Relaxed surfaces of Ba5Ta4O15 (P-3m1)

Miller indices refer to the conventional cell with roughly a = 5.8 Å, c = 11.8 Å. A slab's termination, or an adsorbate's site, needn't be the most stable one. Unless it was free, the lattice is the bulk crystal's, which may come from another functional.

A (0001) slab (5 Ba, 15 O and 4 Ta atoms), relaxed in r2SCAN:
24
Lattice="5.7995 0 0 -2.8998 5.0225 0 0 0 26.0392" pbc="T T F"
Ba 2.9 1.674 8.14
O 0 1.627 8.429
O -1.491 4.209 8.429
O 1.491 4.209 8.429
Ta 0 0 9.284
Ba 0 3.348 10.443
O 1.484 0.857 10.75
O 4.315 0.857 10.75
O 2.9 3.309 10.75
Ta 2.9 1.674 11.81
Ba 0 0 13.02
O 2.9 0 13.02
O -1.45 2.511 13.02
O 1.45 2.511 13.02
Ta 0 3.348 14.229
O 0 1.714 15.29
O -1.416 4.166 15.29
O 1.416 4.166 15.29
Ba 2.9 1.674 15.596
Ta 0 0 16.755
O 1.409 0.814 17.61
O 4.39 0.814 17.61
O 2.9 3.395 17.61
Ba 0 3.348 17.899

A (0001) slab with OH added as an adsorbate (5 Ba, 1 H, 16 O and 4 Ta atoms, net moment 1 μB), relaxed in r2SCAN with the first 15 atoms held:
26
Lattice="5.7995 0 0 -2.8998 5.0225 0 0 0 26.0392" pbc="T T F"
Ba 2.9 1.674 6.89
O 0 1.627 7.179
O -1.491 4.209 7.179
O 1.491 4.209 7.179
Ta 0 0 8.034
Ba 0 3.348 9.193
O 1.484 0.857 9.5
O 4.315 0.857 9.5
O 2.9 3.309 9.5
Ta 2.9 1.674 10.56
Ba 0 0 11.77
O 2.9 0 11.77
O -1.45 2.511 11.77
O 1.45 2.511 11.77
Ta 0 3.348 12.979
O 0.047 1.692 14.01
O -1.458 4.131 14.01
O 1.4 4.211 14.012
Ba 2.904 1.674 14.348
Ta 0.02 0.008 15.469
O 1.511 0.633 16.339
O 4.518 0.997 16.336
O 2.694 3.421 16.347
Ba 0.02 3.344 16.95
O -0.093 3.591 19.586
H -0.516 4.242 20.162

A (0001) slab (5 Ba, 15 O and 4 Ta atoms), relaxed in r2SCAN with the first 15 atoms held:
24
Lattice="5.7995 0 0 -2.8998 5.0225 0 0 0 26.0392" pbc="T T F"
Ba 2.9 1.674 6.89
O 0 1.627 7.179
O -1.491 4.209 7.179
O 1.491 4.209 7.179
Ta 0 0 8.034
Ba 0 3.348 9.193
O 1.484 0.857 9.5
O 4.315 0.857 9.5
O 2.9 3.309 9.5
Ta 2.9 1.674 10.56
Ba 0 0 11.77
O 2.9 0 11.77
O -1.45 2.511 11.77
O 1.45 2.511 11.77
Ta 0 3.348 12.979
O 0.059 1.711 14.035
O -1.448 4.117 14.035
O 1.39 4.218 14.035
Ba 2.901 1.676 14.349
Ta 0.001 0.001 15.497
O 1.511 0.615 16.355
O 4.515 1.002 16.355
O 2.677 3.41 16.356
Ba 0.001 3.35 16.679
